Relaxed surfaces of TiGaRh2 (P4/mmm)

Miller indices refer to the conventional cell with roughly a = 4.0 Å, c = 3.4 Å. A slab's termination, or an adsorbate's site, needn't be the most stable one. Unless it was free, the lattice is the bulk crystal's, which may come from another functional.

A (111) slab (4 Ga, 8 Rh and 4 Ti atoms), relaxed in RPBE:
16
Lattice="5.3778 0 0 2.1546 4.9273 0 0 0 21.3802" pbc="T T F"
Ga 3.599 2.354 7.164
Ti 7.298 4.774 7.379
Rh 6.265 2.336 7.517
Rh 4.65 4.804 7.517
Ti 5.291 3.461 9.508
Ga 1.562 1.022 9.634
Rh 4.255 1.023 9.576
Rh 2.642 3.489 9.576
Ga 7.039 4.605 11.746
Rh 5.959 2.137 11.804
Rh 4.346 4.603 11.804
Ti 3.31 2.165 11.872
Rh 3.951 0.822 13.863
Rh 2.336 3.291 13.863
Ti 1.303 0.852 14.001
Ga 5.002 3.272 14.216

A (111) slab with CO added as an adsorbate (1 C, 4 Ga, 1 O, 8 Rh and 4 Ti atoms), relaxed in RPBE with the first 8 atoms held:
18
Lattice="5.3778 0 0 2.1546 4.9273 0 0 0 21.3802" pbc="T T F"
Ga 3.599 2.354 5.914
Ti 7.298 4.774 6.129
Rh 6.265 2.336 6.267
Rh 4.65 4.804 6.267
Rh 4.255 1.023 8.326
Rh 2.642 3.489 8.326
Ti 5.291 3.461 8.258
Ga 1.562 1.022 8.384
Ga 7.016 4.576 10.504
Ti 3.287 2.124 10.583
Rh 5.999 2.125 10.606
Rh 4.298 4.553 10.551
Rh 3.827 0.851 12.594
Ti 1.218 0.826 12.76
Ga 4.93 3.246 12.831
Rh 2.199 3.335 12.894
C 2.227 3.542 14.759
O 2.247 3.611 15.919

A (111) slab with CO added as an adsorbate (1 C, 4 Ga, 1 O, 8 Rh and 4 Ti atoms), relaxed in RPBE with the first 8 atoms held:
18
Lattice="5.3778 0 0 2.1546 4.9273 0 0 0 21.3802" pbc="T T F"
Ga 3.599 2.354 5.914
Ti 7.298 4.774 6.129
Rh 6.265 2.336 6.267
Rh 4.65 4.804 6.267
Rh 4.255 1.023 8.326
Rh 2.642 3.489 8.326
Ti 5.291 3.461 8.258
Ga 1.562 1.022 8.384
Rh 5.964 2.139 10.547
Rh 4.349 4.607 10.547
Ga 7.048 4.611 10.499
Ti 3.28 2.146 10.592
Rh 3.892 0.764 12.654
Rh 2.26 3.259 12.654
Ti 1.259 0.823 12.847
Ga 4.93 3.225 12.8
C 7.497 4.904 14.319
O 7.076 4.629 15.389

A (111) slab with CO added as an adsorbate (1 C, 4 Ga, 1 O, 8 Rh and 4 Ti atoms), relaxed in RPBE with the first 8 atoms held:
18
Lattice="5.3778 0 0 2.1546 4.9273 0 0 0 21.3802" pbc="T T F"
Ga 3.599 2.354 5.914
Ti 7.298 4.774 6.129
Rh 6.265 2.336 6.267
Rh 4.65 4.804 6.267
Rh 4.255 1.023 8.326
Rh 2.642 3.489 8.326
Ti 5.291 3.461 8.258
Ga 1.562 1.022 8.384
Ga 7.019 4.592 10.521
Rh 5.965 2.117 10.568
Ti 3.303 2.16 10.567
Rh 4.33 4.616 10.567
Rh 4.046 0.981 12.712
Rh 2.52 3.314 12.712
Ti 1.272 0.832 12.765
Ga 5.24 3.428 12.812
C 2.927 1.917 14.229
O 2.982 1.95 15.414
